Relaxed structures: Im-3m Mo(110) on C2/c LiTa3O8(110)

11 cells of Mo(110) on 2 of LiTa3O8(110), with [1-1-3] along [001]; the film is strained by +0.5% and −3.8% in the plane and +1.1% along its normal. The learned potential PET-MAD placed the film on the substrate, for up to three pairs of terminations. DFT then relaxed up to 6 Å on each side of the interface, with the rest of the substrate held and the rest of the film rigid, and the same atoms of each slab alone.

The interface (Li12Mo66O96Ta36), relaxed in r2SCAN+rVV10:
210
Lattice="5.0269 0 0 -0.1262 14.8423 0 0 0 48" pbc="T T F"
O 1.553 0.21 6.652
O 1.49 7.631 6.652
O 4.385 1.633 7.996
O 4.321 9.054 7.996
Ta 0.987 0.637 8.216
Ta 0.924 8.058 8.216
O 1.822 2.465 8.642
O 1.759 9.886 8.642
O -0.049 6.377 8.738
O -0.112 13.798 8.738
Li 0.864 4.193 8.899
Li 0.801 11.615 8.899
O 2.62 0.104 9.426
O 4.011 4.068 9.435
O 2.557 7.525 9.426
O 3.948 11.489 9.435
Ta 3.462 2.24 9.539
Ta 3.399 9.661 9.539
Ta 3.546 5.955 9.888
Ta 3.483 13.376 9.888
O 0.058 1.329 10.51
O 1.813 5.09 10.456
O -0.005 8.75 10.51
O 1.75 12.511 10.456
O 2.62 2.249 11.334
O 2.557 9.671 11.334
O 4.388 6.093 11.534
O 4.325 13.514 11.534
Ta 1.045 1.495 12.13
Ta 0.982 8.916 12.13
O 0.29 3.396 12.321
Ta 1.056 5.082 12.259
O 0.227 10.818 12.321
Ta 0.993 12.503 12.259
O 1.878 7.146 12.354
O 1.815 14.568 12.354
O 4.471 0.894 13.134
O 4.408 8.316 13.134
O 2.642 4.855 13.205
O 2.579 12.276 13.205
Li 3.581 3.031 13.463
Ta 3.535 6.64 13.499
Li 3.518 10.452 13.463
Ta 3.472 14.061 13.499
O 0.128 5.745 13.931
O 0.065 13.166 13.931
O 1.831 1.994 14.028
O 1.768 9.415 14.028
O 2.818 6.895 15.205
O 2.755 14.316 15.205
O 4.52 3.144 15.302
O 4.457 10.565 15.302
Ta 1.113 2.248 15.734
Ta 1.05 9.67 15.734
Li 1.067 5.857 15.77
Li 1.004 13.279 15.77
O 2.007 4.034 16.028
O 1.944 11.455 16.028
O 0.24 0.573 16.099
O 0.177 7.994 16.099
O 2.782 1.715 16.834
O 2.719 9.136 16.834
O 4.344 5.513 16.899
O 4.281 12.934 16.899
Ta 3.626 3.79 16.992
Ta 3.581 7.387 17.017
Ta 3.563 11.211 16.992
Ta 3.518 14.808 17.017
O 0.268 2.819 17.735
O 0.205 10.241 17.735
O 1.958 6.609 17.797
O 1.894 14.03 17.797
O 2.754 3.768 18.706
O 2.691 11.189 18.706
O 4.506 0.136 18.768
O 4.443 7.558 18.768
Ta 1.131 2.99 19.486
Ta 1.085 6.587 19.511
Ta 1.067 10.412 19.486
Ta 1.022 14.008 19.511
O 0.367 4.864 19.604
O 0.304 12.286 19.604
O 1.993 1.241 19.669
O 1.93 8.662 19.669
O 4.534 2.383 20.404
O 4.471 9.804 20.404
O 2.705 6.343 20.475
O 2.642 13.764 20.475
Li 3.644 4.519 20.734
Li 3.581 11.941 20.734
Ta 3.662 0.707 20.769
Ta 3.599 8.129 20.769
O 0.191 7.233 21.201
O 0.128 14.654 21.201
O 1.894 3.482 21.298
O 1.831 10.903 21.298
O 2.944 0.962 22.476
O 2.881 8.383 22.476
O 4.583 4.632 22.572
O 4.52 12.053 22.572
Ta 1.176 3.737 23.004
Li 1.131 7.346 23.04
Ta 1.113 11.158 23.004
Li 1.067 14.767 23.04
O 2.07 5.522 23.298
O 2.007 12.943 23.298
O 0.304 2.061 23.369
O 0.24 9.483 23.369
O 2.838 3.203 24.113
O 2.763 10.613 24.111
O 4.398 7.005 24.176
O 4.348 14.424 24.157
Ta 3.728 1.471 24.282
Ta 3.708 5.274 24.259
Ta 3.636 8.889 24.279
Ta 3.629 12.71 24.262
O 2.102 0.638 25.014
O 0.332 4.326 25.034
O 0.224 11.722 25.004
O 2.028 8.083 25.137
O 4.608 1.639 26.003
O 2.848 5.265 25.992
O 2.693 12.699 25.955
O 4.425 9.06 26.053
Ta 1.223 0.685 26.687
Ta 1.233 4.523 26.835
Ta 1.033 8.141 26.76
Ta 1.057 11.96 26.801
O 0.32 13.825 26.783
O 0.373 6.378 26.88
O 1.816 10.161 26.932
O 2.052 2.696 26.984
Li 3.554 6.175 27.616
Li 3.549 13.404 27.569
O 2.801 0.352 27.75
O 4.389 11.471 27.686
O 4.745 3.796 27.864
O 2.521 7.937 28.012
Ta 3.461 9.806 28.117
Ta 3.663 2.175 28.152
O 0.275 1.097 28.469
O 2.018 5.022 28.528
O 0.03 8.696 28.46
O 1.733 12.363 28.607
Mo 0.55 4.241 30.054
Mo 2.072 10.884 30.293
Mo 4.333 12.098 30.347
Mo 1.601 13.586 30.275
Mo 3.885 0.039 30.396
Mo 1.079 1.499 30.376
Mo 2.859 5.51 30.387
Mo 0.11 6.772 30.408
Mo 2.477 8.178 30.353
Mo 4.851 9.447 30.42
Mo 3.271 2.814 30.587
Mo 0.612 11.572 32.523
Mo 2.882 12.898 32.51
Mo 0.129 14.261 32.519
Mo 2.51 0.756 32.578
Mo 4.795 2.129 32.594
Mo 1.972 3.503 32.631
Mo 4.291 4.812 32.587
Mo 1.543 6.143 32.557
Mo 3.844 7.498 32.563
Mo 1.119 8.864 32.587
Mo 3.374 10.195 32.591
Mo 3.898 0.075 34.811
Mo 1.134 1.426 34.822
Mo 3.407 2.78 34.842
Mo 0.653 4.142 34.829
Mo 2.941 5.503 34.835
Mo 0.185 6.841 34.828
Mo 2.462 8.189 34.826
Mo 4.743 9.542 34.817
Mo 1.991 10.89 34.811
Mo 4.269 12.236 34.804
Mo 1.507 13.574 34.81
Mo 2.52 0.764 37.068
Mo 4.794 2.114 37.068
Mo 2.04 3.463 37.068
Mo 4.314 4.812 37.068
Mo 1.56 6.162 37.068
Mo 3.834 7.511 37.068
Mo 1.081 8.86 37.068
Mo 3.354 10.209 37.068
Mo 0.601 11.559 37.068
Mo 2.874 12.908 37.068
Mo 0.121 14.257 37.068
Mo 3.901 0.09 39.313
Mo 1.147 1.44 39.313
Mo 3.421 2.789 39.313
Mo 0.667 4.138 39.313
Mo 2.941 5.487 39.313
Mo 0.188 6.837 39.313
Mo 2.461 8.186 39.313
Mo 4.734 9.535 39.313
Mo 1.981 10.885 39.313
Mo 4.255 12.234 39.313
Mo 1.501 13.583 39.313
Mo 2.522 0.765 41.476
Mo 4.796 2.115 41.476
Mo 2.042 3.464 41.476
Mo 4.316 4.813 41.476
Mo 1.562 6.162 41.476
Mo 3.836 7.512 41.476
Mo 1.082 8.861 41.476
Mo 3.356 10.21 41.476
Mo 0.602 11.56 41.476
Mo 2.876 12.909 41.476
Mo 0.122 14.258 41.476

The strained slab of Im-3m Mo(110) alone (Mo66), relaxed in r2SCAN+rVV10:
66
Lattice="5.0269 0 0 -0.1262 14.8423 0 0 0 25.6" pbc="T T F"
Mo 3.864 0.148 7.262
Mo 1.11 1.499 7.264
Mo 3.383 2.849 7.263
Mo 0.629 4.198 7.263
Mo 2.903 5.546 7.263
Mo 0.151 6.896 7.263
Mo 2.423 8.245 7.263
Mo 4.695 9.595 7.264
Mo 1.941 10.945 7.263
Mo 4.216 12.296 7.263
Mo 1.464 13.642 7.263
Mo 2.483 0.826 9.408
Mo 4.755 2.175 9.408
Mo 2.002 3.525 9.409
Mo 4.277 4.874 9.409
Mo 1.523 6.223 9.409
Mo 3.796 7.572 9.409
Mo 1.044 8.922 9.409
Mo 3.316 10.271 9.408
Mo 0.563 11.621 9.409
Mo 2.836 12.97 9.41
Mo 0.083 14.319 9.409
Mo 3.861 0.151 11.672
Mo 1.107 1.5 11.671
Mo 3.38 2.849 11.673
Mo 0.627 4.199 11.674
Mo 2.901 5.548 11.672
Mo 0.148 6.898 11.672
Mo 2.421 8.247 11.673
Mo 4.694 9.596 11.672
Mo 1.94 10.945 11.672
Mo 4.214 12.295 11.673
Mo 1.461 13.644 11.673
Mo 2.483 0.825 13.918
Mo 4.757 2.175 13.918
Mo 2.003 3.524 13.918
Mo 4.277 4.873 13.918
Mo 1.524 6.223 13.918
Mo 3.797 7.572 13.918
Mo 1.044 8.921 13.918
Mo 3.317 10.271 13.918
Mo 0.564 11.62 13.918
Mo 2.837 12.969 13.918
Mo 0.084 14.318 13.918
Mo 3.864 0.151 16.163
Mo 1.11 1.501 16.163
Mo 3.384 2.85 16.163
Mo 0.631 4.199 16.163
Mo 2.904 5.549 16.163
Mo 0.151 6.898 16.163
Mo 2.424 8.247 16.163
Mo 4.698 9.597 16.163
Mo 1.944 10.946 16.163
Mo 4.218 12.295 16.163
Mo 1.464 13.644 16.163
Mo 2.485 0.826 18.326
Mo 4.759 2.176 18.326
Mo 2.005 3.525 18.326
Mo 4.279 4.874 18.326
Mo 1.525 6.223 18.326
Mo 3.799 7.573 18.326
Mo 1.045 8.922 18.326
Mo 3.319 10.271 18.326
Mo 0.566 11.621 18.326
Mo 2.839 12.97 18.326
Mo 0.086 14.319 18.326

The interface (Li12Mo66O96Ta36), relaxed in r2SCAN+rVV10:
210
Lattice="5.0269 0 0 -0.1262 14.8423 0 0 0 50.4" pbc="T T F"
O 1.691 0.329 7.126
O 1.628 7.75 7.126
Li 3.03 1.61 7.22
Li 2.967 9.031 7.22
O 4.431 1.613 8.414
O 4.368 9.034 8.414
Ta 0.999 0.579 8.737
Ta 0.936 8 8.737
O 1.977 2.326 8.971
O 1.914 9.747 8.971
O 4.927 6.402 9.144
O 4.864 13.823 9.144
O 2.612 0.042 9.908
O 3.97 4.04 9.917
O 2.549 7.463 9.908
O 3.906 11.461 9.917
Ta 3.5 2.246 10.065
Ta 3.437 9.667 10.065
Ta 3.556 5.883 10.35
Ta 3.493 13.304 10.35
O 0.108 1.31 10.921
O 0.045 8.732 10.921
O 1.842 5.128 11.012
O 1.779 12.549 11.012
O 2.619 2.244 11.786
O 2.556 9.665 11.786
O 4.397 6.093 12
O 4.334 13.514 12
Ta 1.033 1.482 12.618
Ta 0.97 8.903 12.618
Ta 1.049 5.064 12.726
Ta 0.986 12.486 12.726
O 0.282 3.367 12.79
O 0.219 10.788 12.79
O 1.874 7.171 12.856
O 1.811 14.592 12.856
O 4.471 0.894 13.607
O 4.408 8.316 13.607
O 2.642 4.855 13.678
O 2.579 12.276 13.678
Li 3.581 3.031 13.936
Li 3.518 10.452 13.936
Ta 3.535 6.64 13.972
Ta 3.472 14.061 13.972
O 0.128 5.745 14.404
O 0.065 13.166 14.404
O 1.831 1.994 14.501
O 1.768 9.415 14.501
O 2.818 6.895 15.678
O 2.755 14.316 15.678
O 4.52 3.144 15.775
O 4.457 10.565 15.775
Ta 1.113 2.248 16.207
Li 1.067 5.857 16.243
Ta 1.05 9.67 16.207
Li 1.004 13.279 16.243
O 2.007 4.034 16.501
O 1.944 11.455 16.501
O 0.24 0.573 16.572
O 0.177 7.994 16.572
O 2.782 1.715 17.307
O 2.719 9.136 17.307
O 4.344 5.513 17.372
O 4.281 12.934 17.372
Ta 3.626 3.79 17.465
Ta 3.581 7.387 17.491
Ta 3.563 11.211 17.465
Ta 3.518 14.808 17.491
O 0.268 2.819 18.208
O 0.205 10.241 18.208
O 1.958 6.609 18.27
O 1.894 14.03 18.27
O 4.506 0.136 19.241
O 2.754 3.768 19.179
O 4.443 7.558 19.241
O 2.691 11.189 19.179
Ta 1.131 2.99 19.959
Ta 1.085 6.587 19.984
Ta 1.067 10.412 19.959
Ta 1.022 14.008 19.984
O 1.993 1.241 20.142
O 0.367 4.864 20.077
O 1.93 8.662 20.142
O 0.304 12.286 20.077
O 4.534 2.383 20.877
O 2.705 6.343 20.948
O 4.471 9.804 20.877
O 2.642 13.764 20.948
Ta 3.662 0.707 21.242
Li 3.644 4.519 21.207
Ta 3.599 8.129 21.242
Li 3.581 11.941 21.207
O 0.191 7.233 21.674
O 0.128 14.654 21.674
O 1.894 3.482 21.771
O 1.831 10.903 21.771
O 2.944 0.962 22.949
O 2.881 8.383 22.949
O 4.583 4.632 23.045
O 4.52 12.053 23.045
Ta 1.176 3.737 23.477
Li 1.131 7.346 23.513
Ta 1.113 11.158 23.477
Li 1.067 14.767 23.513
O 0.304 2.061 23.842
O 2.07 5.522 23.771
O 0.24 9.483 23.842
O 2.007 12.943 23.771
O 2.843 3.204 24.586
O 2.775 10.617 24.584
Ta 3.662 5.297 24.727
O 4.431 7.001 24.671
Ta 3.588 12.702 24.744
O 4.349 14.415 24.695
Ta 3.727 1.46 24.788
Ta 3.671 8.878 24.792
O 0.337 4.31 25.474
O 0.259 11.693 25.474
O 2.107 0.72 25.596
O 2.053 8.124 25.6
O 2.856 5.25 26.433
O 2.769 12.608 26.443
O 4.609 1.662 26.527
O 4.542 9.065 26.531
Ta 1.156 4.528 27.138
Ta 1.051 11.885 27.149
Ta 1.229 0.676 27.298
Ta 1.191 8.182 27.31
O 0.609 13.733 27.504
O 2.135 2.925 27.566
O 0.752 6.363 27.612
O 2.036 10.252 27.587
O 4.737 3.949 28.26
O 4.657 11.279 28.259
O 2.789 0.596 28.351
O 2.707 7.97 28.432
Ta 3.789 2.327 28.636
Ta 3.689 9.663 28.746
O 0.349 1.327 28.957
O 0.236 8.65 29.02
Li 1.312 7.156 29.811
Li 1.808 0.857 30.023
O 3.196 2.487 30.38
O 3.162 9.988 30.468
Mo 3.096 3.839 32.15
Mo 2.106 9.206 32.244
Mo 3.484 1.13 32.278
Mo 0.321 5.157 32.311
Mo 2.6 6.487 32.328
Mo 4.332 10.638 32.255
Mo 3.843 13.324 32.315
Mo 0.774 2.492 32.413
Mo 4.872 7.866 32.361
Mo 1.552 11.957 32.358
Mo 1.085 14.625 32.42
Mo 4.886 0.456 34.527
Mo 2.159 1.836 34.474
Mo 4.419 3.167 34.469
Mo 1.684 4.524 34.487
Mo 3.938 5.843 34.486
Mo 1.187 7.222 34.474
Mo 3.457 8.575 34.459
Mo 0.709 9.908 34.474
Mo 2.979 11.245 34.465
Mo 0.22 12.581 34.495
Mo 2.504 13.958 34.508
Mo 3.525 1.145 36.744
Mo 0.771 2.493 36.745
Mo 3.043 3.84 36.74
Mo 0.292 5.19 36.739
Mo 2.569 6.541 36.739
Mo 4.84 7.882 36.737
Mo 2.084 9.23 36.731
Mo 4.357 10.579 36.734
Mo 1.603 11.929 36.743
Mo 1.124 14.633 36.75
Mo 3.875 13.274 36.75
Mo 4.902 0.464 38.984
Mo 2.149 1.813 38.984
Mo 4.422 3.162 38.984
Mo 1.669 4.511 38.984
Mo 3.942 5.861 38.984
Mo 1.189 7.21 38.984
Mo 3.463 8.559 38.984
Mo 0.709 9.909 38.984
Mo 2.983 11.258 38.984
Mo 0.229 12.607 38.984
Mo 2.503 13.957 38.984
Mo 3.53 1.139 41.229
Mo 0.776 2.488 41.229
Mo 3.05 3.837 41.229
Mo 0.296 5.187 41.229
Mo 2.57 6.536 41.229
Mo 4.843 7.885 41.229
Mo 2.09 9.235 41.229
Mo 4.363 10.584 41.229
Mo 1.61 11.933 41.229
Mo 3.883 13.283 41.229
Mo 1.13 14.632 41.229
Mo 4.904 0.465 43.392
Mo 2.151 1.814 43.392
Mo 4.424 3.163 43.392
Mo 1.671 4.512 43.392
Mo 3.944 5.862 43.392
Mo 1.191 7.211 43.392
Mo 3.464 8.56 43.392
Mo 0.711 9.91 43.392
Mo 2.984 11.259 43.392
Mo 0.231 12.608 43.392
Mo 2.505 13.957 43.392
